Relaxed structures from a DFT study of interstitial O in a stack of amorphous HfO2 between TiN(001) electrodes

They can include metastable forms and reference structures, such as a clean host or a free molecule. Learned potentials proposed many of the starting structures, and made any amorphous part.

A periodic cell (Hf53N65O107Ti65), relaxed in HSE06:
290
Lattice="10.79 0 0 0 10.79 0 -0.3902 -0.1193 27.2244" pbc="T T T"
Ti 4.095 3.251 0.004
N 10.306 4.464 0.019
N 5.323 7.791 0.029
N 9.42 8.657 0.017
N 0.339 0.317 0.079
Ti 2.395 0.74 0.057
N 4.494 1.159 0.112
Ti 6.56 1.691 0.082
N 8.629 1.997 0.096
Ti 10.71 2.278 0.132
Ti 8.138 4.088 0.067
Ti 1.674 4.89 0.081
Ti 5.68 5.718 0.063
N 7.793 6.158 0.093
Ti 9.889 6.591 0.09
N 1.159 6.937 0.063
Ti 3.247 7.338 0.076
Ti 7.35 8.121 0.089
Ti 0.72 9.092 0.131
Ti 4.9 9.888 0.104
Ti 9.083 10.76 0.133
N 2.404 0.735 2.139
N 10.711 2.401 2.129
Ti 2.006 2.804 2.126
N 4.062 3.238 2.096
Ti 6.142 3.595 2.081
N 8.211 4.065 2.126
Ti 10.3 4.513 2.096
N 1.584 4.871 2.12
Ti 3.611 5.338 2.088
N 5.725 5.719 2.104
N 3.24 7.369 2.129
N 7.379 8.211 2.128
Ti 9.459 8.572 2.067
Ti 2.854 9.436 2.056
Ti 6.911 10.352 2.066
Ti 0.333 0.334 2.195
Ti 4.495 1.121 2.164
N 6.558 1.58 2.163
Ti 8.642 2.02 2.173
Ti 7.832 6.111 2.183
N 9.873 6.549 2.163
Ti 1.143 6.928 2.168
Ti 5.329 7.824 2.174
N 0.758 9.034 2.166
N 4.884 9.863 2.161
N 9.05 10.71 2.154
N 4.475 1.147 4.242
N 8.625 1.97 4.245
Ti 10.702 2.35 4.175
N 1.996 2.808 4.23
Ti 4.076 3.264 4.214
N 6.137 3.636 4.218
Ti 8.195 4.048 4.229
N 10.29 4.468 4.221
Ti 1.611 4.856 4.191
N 3.641 5.295 4.218
Ti 5.684 5.737 4.22
N 7.802 6.136 4.228
N 1.162 6.963 4.232
Ti 3.253 7.37 4.234
N 5.313 7.791 4.215
N 9.46 8.619 4.247
Ti 0.752 9.087 4.218
N 2.823 9.451 4.239
N 6.965 10.279 4.236
N 0.338 0.32 4.264
Ti 2.384 0.733 4.293
Ti 6.571 1.52 4.291
Ti 9.874 6.581 4.288
Ti 7.372 8.238 4.258
Ti 4.872 9.82 4.253
Ti 9.073 10.679 4.293
Ti 0.296 0.322 6.335
N 6.559 1.556 6.341
Ti 8.588 2.004 6.321
Ti 1.977 2.786 6.318
N 4.05 3.219 6.311
Ti 6.12 3.585 6.312
N 8.215 4.042 6.331
Ti 10.325 4.502 6.314
N 5.723 5.709 6.29
Ti 7.843 6.092 6.304
N 9.884 6.526 6.35
Ti 1.119 6.958 6.289
N 3.234 7.37 6.319
Ti 5.322 7.805 6.261
N 7.402 8.197 6.346
N 0.737 9.043 6.338
N 2.386 0.746 6.36
Ti 4.492 1.182 6.354
N 10.691 2.386 6.369
N 1.571 4.875 6.35
Ti 3.628 5.256 6.367
Ti 9.506 8.567 6.394
Ti 2.791 9.464 6.429
N 4.893 9.864 6.351
Ti 6.975 10.299 6.39
N 9.036 10.69 6.384
N 6.131 3.619 8.331
Ti 5.735 5.749 8.317
Ti 3.273 7.348 8.34
Ti 2.299 0.789 8.385
Ti 6.562 1.488 8.378
N 1.954 2.822 8.413
Ti 4.078 3.292 8.36
Ti 8.229 3.959 8.369
N 10.293 4.447 8.399
N 7.818 6.097 8.444
Ti 9.941 6.533 8.393
N 1.154 6.975 8.372
N 5.324 7.798 8.37
Ti 7.337 8.242 8.375
Ti 0.775 9.02 8.393
Ti 4.89 9.779 8.375
Ti 9.075 10.699 8.443
N 0.323 0.323 8.46
N 4.436 1.178 8.534
N 8.584 1.946 8.497
Ti 1.51 4.831 8.476
N 3.648 5.31 8.462
N 9.504 8.616 8.543
N 2.829 9.43 8.537
Ti -0.117 2.419 8.556
N 6.947 10.231 8.559
O 5.751 5.731 10.324
O 8.208 4.024 10.377
O 7.614 8.118 10.429
O 10.429 2.225 10.491
O 4.078 3.325 10.492
O 1.666 5.126 10.476
O 9.808 6.493 10.513
O 0.748 9.29 10.514
O 2.405 0.616 10.603
O 6.512 1.296 10.553
Hf 3.767 5.34 10.624
Hf 7.704 5.955 10.616
O 3.359 7.359 10.627
O 4.782 10.062 10.612
Hf 2.836 9.265 10.717
O 8.946 10.641 10.674
Hf 4.396 1.411 10.777
Hf 9.709 8.522 11.122
Hf 8.327 2.181 11.198
Hf 6.767 9.874 11.231
Hf 0.386 0.606 11.429
Hf 0.55 5.558 12.1
O 5.66 8.374 12.491
O 8.289 8.989 12.599
O 7.274 3.046 12.681
O 4.225 5.412 12.653
O 7.6 6.081 12.66
O 10.483 7.371 12.68
O 9.604 1.538 12.777
O 3.982 1.661 12.76
O 2.683 9.033 12.769
O -0.168 9.864 12.789
O 6.904 0.239 12.922
O 1.791 3.99 12.935
O 9.976 4.368 12.967
O 1.315 1.286 13.061
O 1.928 6.568 13.338
Hf 3.965 7.396 13.35
Hf 3.671 3.667 13.63
Hf 7.146 7.758 13.767
Hf 8.898 10.652 13.779
Hf 7.816 4.448 13.866
Hf 0.955 8.315 13.988
Hf 0.348 2.963 14.07
Hf 2.845 0.717 14.323
O 5.481 7.119 14.706
Hf 6.065 0.646 14.817
O 4.401 10.162 14.785
O 2.287 2.587 14.935
O 7.252 9.429 14.95
O 8.004 1.265 15.08
O 4.692 2.119 15.09
O 1.628 9.977 15.086
O 6.382 4.644 15.189
O 2.938 7.751 15.191
O 3.63 4.75 15.267
O 8.198 6.603 15.313
O 9.063 3.898 15.372
O 9.719 9.68 15.38
O 0.589 4.67 15.463
O -0.065 1.554 15.575
O 0.319 7.145 15.656
Hf 2.118 5.89 15.937
Hf 9.753 5.677 16.316
Hf 6.206 6.218 16.443
Hf 3.586 9.306 16.473
O 2.901 0.668 16.61
Hf 0.354 10.599 16.616
Hf 8.993 2.316 16.66
O 6.304 0.077 16.758
Hf 3.385 2.752 16.768
Hf 8.014 9.609 16.841
O 4.82 7.869 17.166
O 9.226 0.436 17.39
O 2.471 4.457 17.473
O 7.701 5.28 17.716
O 7.4 2.462 17.797
O 10.276 3.379 17.816
O 2.19 6.818 17.792
O 7.274 7.857 17.78
O 1.907 9.386 17.767
O 4.984 2.521 17.932
O 5.031 5.317 17.872
O 10.033 9.063 17.853
O 10.091 6.437 18.234
O 4.434 10.091 18.412
O 0.597 0.617 18.522
O 2.471 2.239 18.537
Hf 5.999 0.886 18.703
Hf 6.343 3.924 18.706
Hf 0.739 7.886 18.703
O 7.523 10.339 18.861
Hf 2.664 0.285 19.061
Hf 3.179 5.456 19.067
Hf 5.503 8.257 19.068
Hf 0.551 2.613 19.302
Hf 8.352 6.514 19.413
Hf 9.51 10.378 19.408
O 9.556 1.517 19.997
O 3.935 7.242 20.014
O 6.425 6.729 20.069
O 6.734 2.191 20.153
O 4.663 4.337 20.237
O 8.565 8.485 20.207
O 0.38 9.36 20.197
O 4.359 1.117 20.262
O 2.035 4.172 20.307
O 7.581 4.612 20.263
O 1.421 6.751 20.343
O 1.711 1.344 20.745
O 10.301 3.714 20.692
O 5.913 9.492 20.663
O 2.865 9.768 20.859
Hf 8.437 2.858 20.983
O 9.509 6.229 21.174
Hf 3.461 2.792 21.477
Hf 0.584 5.191 21.554
Hf 5.753 5.458 21.659
Hf 2.809 7.677 21.795
Hf 1.001 10.489 21.775
Hf 7.662 9.092 21.884
Hf 4.604 10.534 21.889
O 9.424 10.503 22.02
O 6.688 7.292 22.635
O 4.915 3.685 22.712
O 4.199 6.278 22.705
O 3.585 1.218 22.778
O 8.377 2.263 22.845
O 2.136 3.616 22.898
O 1.746 6.254 22.868
O 4.231 8.751 22.85
O 7.132 4.796 22.957
Hf 8.625 6.187 23.01
O 1.668 9.061 22.99
O 6.452 10.394 22.997
O 8.994 8.182 23.134
O 0.629 1.092 23.206
O 10.092 4.773 23.156
Hf 9.493 0.984 23.711
Hf 2.975 5.239 24.284
Hf 5.17 7.588 24.317
Hf 1.78 2.355 24.581
Hf 5.94 3.63 24.583
O 5.151 5.578 25.007
O 3.106 7.265 25.039
Hf 2.331 9.283 24.988
O 8.568 10.517 25.038
O 6.123 1.655 25.114
O 10.414 2.33 25.108
O 3.625 3.322 25.098
Hf 9.879 4.335 25.145
O 9.283 6.386 25.064
Hf 9.208 8.453 25.139
Hf 6.394 10.486 25.09
O 1.232 4.543 25.184
O 6.94 8.293 25.165
O 4.554 9.551 25.189
O 2.182 0.513 25.259
O 7.87 3.925 25.268
O 0.338 8.966 25.272
N 1.633 2.649 27.138
N 5.735 3.579 27.078
N 3.257 5.189 27.19
N 2.438 9.309 27.161
N 6.579 10.22 27.214

A periodic cell (Hf53N65O106Ti65), relaxed in HSE06:
289
Lattice="10.79 0 0 0 10.79 0 -0.3902 -0.1193 27.2244" pbc="T T T"
Ti 4.078 3.223 -0.001
N 10.292 4.443 0.007
N 5.308 7.771 0.03
N 9.412 8.639 0.02
N 0.327 0.294 0.079
Ti 2.378 0.712 0.062
N 4.482 1.139 0.109
Ti 6.553 1.668 0.083
N 8.618 1.974 0.1
Ti 10.699 2.257 0.134
Ti 8.13 4.073 0.082
Ti 1.649 4.873 0.084
Ti 5.666 5.694 0.063
N 7.778 6.139 0.097
Ti 9.875 6.573 0.087
N 1.145 6.919 0.064
Ti 3.237 7.33 0.076
Ti 7.329 8.095 0.092
Ti 0.726 9.072 0.131
Ti 4.875 9.871 0.099
Ti 9.078 10.743 0.138
N 2.396 0.721 2.141
N 10.702 2.386 2.13
Ti 2.001 2.793 2.127
N 4.052 3.222 2.098
Ti 6.127 3.579 2.087
N 8.202 4.049 2.133
Ti 10.295 4.497 2.097
N 1.574 4.856 2.119
Ti 3.599 5.321 2.086
N 5.714 5.704 2.107
N 3.231 7.353 2.127
N 7.37 8.195 2.129
Ti 9.45 8.559 2.072
Ti 2.844 9.421 2.055
Ti 6.906 10.336 2.07
Ti 0.323 0.321 2.195
Ti 4.489 1.108 2.163
N 6.548 1.565 2.165
Ti 8.627 2.002 2.175
Ti 7.82 6.097 2.185
N 9.863 6.532 2.162
Ti 1.136 6.909 2.169
Ti 5.32 7.807 2.175
N 0.749 9.02 2.165
N 4.876 9.848 2.159
N 9.042 10.695 2.156
N 4.472 1.137 4.245
N 8.62 1.96 4.25
Ti 10.698 2.341 4.179
N 1.992 2.798 4.231
Ti 4.071 3.25 4.218
N 6.132 3.625 4.223
Ti 8.192 4.04 4.228
N 10.286 4.459 4.223
Ti 1.603 4.848 4.186
N 3.636 5.284 4.219
Ti 5.684 5.728 4.227
N 7.798 6.126 4.233
N 1.156 6.954 4.233
Ti 3.249 7.366 4.231
N 5.308 7.782 4.215
N 9.455 8.609 4.249
Ti 0.75 9.076 4.217
N 2.818 9.441 4.24
N 6.961 10.268 4.236
N 0.333 0.309 4.265
Ti 2.378 0.72 4.292
Ti 6.566 1.512 4.294
Ti 9.865 6.572 4.29
Ti 7.365 8.223 4.252
Ti 4.867 9.809 4.258
Ti 9.071 10.669 4.291
Ti 0.294 0.317 6.334
N 6.559 1.55 6.346
Ti 8.585 1.997 6.327
Ti 1.979 2.784 6.321
N 4.051 3.214 6.315
Ti 6.12 3.579 6.319
N 8.216 4.037 6.337
Ti 10.325 4.497 6.316
N 5.723 5.703 6.291
Ti 7.842 6.088 6.309
Ti 1.123 6.954 6.291
N 3.236 7.366 6.317
Ti 5.319 7.8 6.262
N 0.737 9.039 6.339
N 2.386 0.742 6.361
Ti 4.494 1.181 6.364
N 10.691 2.381 6.37
N 1.571 4.869 6.352
Ti 3.631 5.248 6.371
N 9.885 6.522 6.351
N 7.401 8.192 6.35
Ti 9.508 8.564 6.394
Ti 2.787 9.46 6.43
N 4.892 9.861 6.354
Ti 6.977 10.294 6.385
N 9.037 10.685 6.386
N 6.133 3.618 8.341
Ti 5.752 5.755 8.315
Ti 3.272 7.361 8.342
N 0.325 0.318 8.447
Ti 2.303 0.784 8.387
Ti 6.565 1.485 8.384
N 1.959 2.822 8.421
Ti 4.077 3.288 8.365
Ti 8.236 3.958 8.381
N 10.298 4.444 8.4
N 3.653 5.314 8.448
Ti 9.943 6.536 8.395
N 1.156 6.978 8.37
N 5.33 7.797 8.37
Ti 7.337 8.246 8.384
Ti 0.778 9.028 8.395
Ti 4.899 9.776 8.377
Ti 9.076 10.694 8.448
N 4.441 1.179 8.547
N 8.586 1.943 8.511
Ti 1.508 4.826 8.479
N 7.828 6.099 8.453
N 9.507 8.618 8.546
N 2.832 9.439 8.539
N 6.952 10.233 8.544
Ti -0.108 2.412 8.555
O 5.769 5.741 10.322
O 8.231 4.03 10.384
O 7.618 8.126 10.445
O 10.452 2.21 10.497
O 1.675 5.141 10.465
O 9.82 6.506 10.523
O 0.753 9.315 10.528
O 2.417 0.628 10.625
O 6.523 1.284 10.575
O 4.081 3.342 10.562
Hf 3.778 5.369 10.587
Hf 7.717 5.962 10.629
O 3.359 7.376 10.576
O 4.797 10.056 10.633
Hf 2.84 9.279 10.721
O 8.932 10.631 10.682
Hf 4.411 1.411 10.777
Hf 9.719 8.54 11.126
Hf 8.357 2.163 11.185
Hf 6.78 9.872 11.286
Hf 0.424 0.638 11.503
Hf 0.576 5.596 12.092
O 5.705 8.377 12.542
O 4.27 5.466 12.609
O 8.324 8.987 12.633
O 7.334 3.056 12.671
O 7.653 6.098 12.685
O 10.529 7.406 12.674
O 9.614 1.519 12.774
O 3.991 1.671 12.768
O 2.724 9.017 12.761
O -0.127 9.884 12.834
O 1.824 4.012 12.902
O 6.924 0.233 12.978
O 10.032 4.402 12.999
O 1.35 1.34 13.13
O 1.961 6.581 13.337
Hf 4.007 7.411 13.363
Hf 3.699 3.691 13.476
Hf 7.2 7.758 13.837
Hf 8.944 10.644 13.831
Hf 7.898 4.445 13.85
Hf 0.993 8.341 14.003
Hf 0.408 3.026 14.144
Hf 2.895 0.796 14.4
O 5.516 7.152 14.767
O 4.435 10.218 14.84
Hf 6.123 0.654 14.868
O 4.844 2.215 15.046
O 2.406 2.692 14.969
O 7.354 9.424 14.996
O 8.06 1.293 15.105
O 3.707 4.845 15.132
O 1.683 10.035 15.085
O 6.436 4.617 15.162
O 2.948 7.8 15.171
O 9.149 3.908 15.358
O 8.199 6.566 15.415
O 0.718 4.65 15.531
O 9.786 9.733 15.461
O -0.023 1.618 15.598
O 0.299 7.136 15.629
Hf 2.175 5.961 15.914
Hf 9.855 5.647 16.381
Hf 6.212 6.118 16.436
Hf 3.551 9.318 16.492
O 2.925 0.716 16.629
Hf 3.696 3.258 16.563
Hf 9.007 2.322 16.661
Hf 0.448 10.661 16.692
O 6.41 0.022 16.791
Hf 8.108 9.58 16.927
O 4.569 7.617 17.254
O 9.353 0.527 17.494
O 4.945 4.808 17.627
O 1.842 9.208 17.622
O 7.298 2.417 17.701
O 10.2 3.611 17.776
O 7.545 5.231 17.831
O 7.132 7.865 17.798
O 1.814 6.449 17.902
O 4.79 2.166 18.016
O 10.038 9.159 17.988
O 2.509 3.064 18.288
O 9.942 6.534 18.265
O 4.426 10.08 18.346
O 0.949 0.965 18.356
Hf 6.1 0.731 18.741
Hf 3.03 0.983 18.694
Hf 6.324 3.772 18.776
Hf 3.11 5.183 18.843
Hf 0.681 7.948 18.772
O 7.647 10.311 18.876
Hf 5.229 8.153 19.09
Hf 0.544 2.855 19.256
Hf 8.223 6.539 19.419
Hf 9.515 10.447 19.604
O 3.72 7.039 19.946
O 9.738 1.62 20.01
O 6.874 2.089 20.117
O 6.257 6.682 20.054
O 4.617 4.198 20.228
O 8.595 8.444 20.203
O 4.487 1.115 20.305
O 1.84 4.384 20.296
O 7.447 4.555 20.342
O 0.479 9.669 20.258
O 1.958 1.633 20.5
O 5.929 9.48 20.549
O 10.194 3.88 20.618
O 1.092 7.088 20.573
O 3.07 9.616 20.814
Hf 8.479 2.866 21.021
O 9.268 6.234 21.234
Hf 3.47 2.791 21.534
Hf 0.406 5.39 21.531
Hf 5.718 5.358 21.663
Hf 1.516 10.67 21.657
Hf 2.774 7.61 21.797
Hf 7.62 9.052 21.833
Hf 4.657 10.436 21.847
O 8.976 10.604 21.832
O 3.328 0.982 22.632
O 6.63 7.216 22.636
O 4.986 3.499 22.721
O 4.155 6.148 22.707
O 4.277 8.637 22.822
O 8.445 2.337 22.899
O 2.216 3.539 22.948
O 1.706 6.19 22.894
O 0.59 1.071 23.044
O 7.058 4.767 23.04
O 1.727 9.118 22.959
O 6.391 10.315 23.006
Hf 8.504 6.197 23.099
O 8.939 8.206 23.146
O 10.035 4.813 23.162
Hf 9.483 0.901 23.589
Hf 2.936 5.218 24.323
Hf 5.158 7.54 24.316
Hf 1.728 2.335 24.597
Hf 5.931 3.596 24.617
O 5.118 5.541 25.03
O 3.083 7.248 25.033
Hf 2.317 9.27 24.952
O 8.567 10.502 24.999
O 6.109 1.611 25.117
O 10.397 2.274 25.059
O 3.601 3.282 25.122
Hf 9.848 4.28 25.123
O 9.259 6.372 25.099
Hf 9.205 8.448 25.145
Hf 6.39 10.443 25.087
O 2.136 0.496 25.242
O 1.193 4.499 25.184
O 6.926 8.252 25.171
O 4.536 9.529 25.176
O 7.852 3.901 25.293
O 0.336 8.933 25.261
N 1.614 2.627 27.137
N 5.721 3.553 27.086
N 3.236 5.17 27.186
N 2.428 9.293 27.155
N 6.569 10.197 27.212
